Relaxed crystal structures

CsNb6I11 (P6322), relaxed in r2SCAN+rVV10:
{"group": "P6_322", "cell": {"a": 11.032, "c": 11.993}, "sites": [["Cs", "2b", 0, 0, 0.25], ["Nb", "12i", 0.1912, 0.5187, 0.348], ["I", "4f", "1/3", "2/3", 0.5476], ["I", "6g", 0.715, 0, 0], ["I", "12i", 0.0221, 0.3651, 0.1589]]}

CsNb4Cl11 (Pmma), relaxed in r2SCAN+rVV10:
{"group": "Pmma", "cell": {"a": 16.173, "b": 6.926, "c": 6.658}, "sites": [["Cs", "2f", 0.25, 0.5, 0.4877], ["Nb", "4g", 0, 0.2132, 0], ["Nb", "4i", 0.1409, 0, 0.8749], ["Cl", "4i", 0.0867, 0, 0.2162], ["Cl", "8l", 0.0775, 0.2527, 0.6786], ["Cl", "4j", 0.0838, 0.5, 0.1385], ["Cl", "4k", 0.25, 0.2347, 1.0123], ["Cl", "2e", 0.25, 0, 0.584]]}

CsNb2I7 (Fdd2), relaxed in r2SCAN+rVV10:
{"group": "Fdd2", "cell": {"a": 24.818, "b": 8.402, "c": 14.254}, "sites": [["Cs", "8a", 0, 0, 0.667], ["Nb", "16b", 0.0558, -0.0083, 0.0108], ["I", "8a", 0, 0, 0.1805], ["I", "16b", 0.0036, 0.2477, 0.9178], ["I", "16b", 0.1248, 0.2461, 0.0886], ["I", "16b", 0.1208, 0.757, 0.0858]]}

CsNb2Cl7 (Fdd2), relaxed in r2SCAN+rVV10:
{"group": "Fdd2", "cell": {"a": 22.425, "b": 7.392, "c": 12.583}, "sites": [["Cs", "8a", 0, 0, 0.667], ["Nb", "16b", 0.0617, -0.0115, 0.0132], ["Cl", "8a", 0, 0, 0.1768], ["Cl", "16b", 0.004, 0.2343, 0.9213], ["Cl", "16b", 0.1249, 0.24, 0.0924], ["Cl", "16b", 0.1211, 0.7572, 0.0865]]}

CsNb2Cl7 (Fdd2), relaxed in HSE06:
{"group": "Fdd2", "cell": {"a": 22.651, "b": 8.108, "c": 12.602}, "sites": [["Cs", "8a", 0, 0, 0.667], ["Nb", "16b", 0.0617, -0.0163, 0.0289], ["Cl", "8a", 0, 0, 0.1894], ["Cl", "16b", 0.0066, 0.2089, 0.9364], ["Cl", "16b", 0.1247, 0.2173, 0.1072], ["Cl", "16b", 0.117, 0.7678, 0.1038]]}

CsNb2Cl5 (I4mm), relaxed in r2SCAN+rVV10:
{"group": "I4mm", "cell": {"a": 5.078, "c": 18.726}, "sites": [["Cs", "2a", 0, 0, 0.25], ["Nb", "4b", 0, 0.5, -0.0007], ["Cl", "2a", 0, 0, -0.0013], ["Cl", "4b", 0, 0.5, 0.1261], ["Cl", "4b", 0, 0.5, 0.8724]]}

CsNbCl3 (Fd-3m), relaxed in r2SCAN+rVV10:
{"group": "Fd-3m", "origin": 2, "cell": {"a": 13.579}, "sites": [["Cs", "16d", 0.5, 0.5, 0.5], ["Nb", "16c", 0, 0, 0], ["Cl", "48f", 0.3208, 0.125, 0.125]]}

CsNbI3 (P63/mmc), relaxed in r2SCAN+rVV10:
{"group": "P6_3/mmc", "cell": {"a": 8.276, "c": 12.879}, "sites": [["Cs", "2a", 0, 0, 0], ["Cs", "2c", "1/3", "2/3", 0.25], ["Nb", "4f", "1/3", "2/3", 0.6397], ["I", "6g", 0.5, 0, 0], ["I", "6h", 0.8399, 0.6798, 0.25]]}

Cs2AuNb2Cl5 (I4/mmm), relaxed in r2SCAN+rVV10:
{"group": "I4/mmm", "cell": {"a": 5.437, "c": 17.909}, "sites": [["Cs", "4e", 0, 0, 0.2483], ["Nb", "4c", 0, 0.5, 0], ["Au", "2a", 0, 0, 0], ["Cl", "2b", 0, 0, 0.5], ["Cl", "8g", 0, 0.5, 0.1381]]}

CsNb2Cl7 (P2/c), relaxed in r2SCAN+rVV10:
{"group": "P2/c", "cell": {"a": 7.159, "b": 6.442, "c": 11.466, "beta": 103.06}, "sites": [["Cs", "2f", 0.5, 0.4396, 0.25], ["Nb", "4g", 0.9434, 0.0649, 0.0955], ["Cl", "4g", 0.8613, 0.7268, 0.0067], ["Cl", "4g", 0.649, 0.2292, 0.0027], ["Cl", "2e", 0, 0.3668, 0.25], ["Cl", "4g", 0.2281, 0.9262, 0.2436]]}

CsNb4Br11 (Pmma), relaxed in r2SCAN+rVV10:
{"group": "Pmma", "cell": {"a": 16.963, "b": 7.289, "c": 7.012}, "sites": [["Cs", "2f", 0.25, 0.5, 0.4945], ["Nb", "4g", 0, 0.2066, 0], ["Nb", "4i", 0.1388, 0, 0.8789], ["Br", "4i", 0.0871, 0, 0.2226], ["Br", "8l", 0.0779, 0.2549, 0.6778], ["Br", "4j", 0.0848, 0.5, 0.1382], ["Br", "4k", 0.25, 0.2375, 0.0143], ["Br", "2e", 0.25, 0, 0.5843]]}
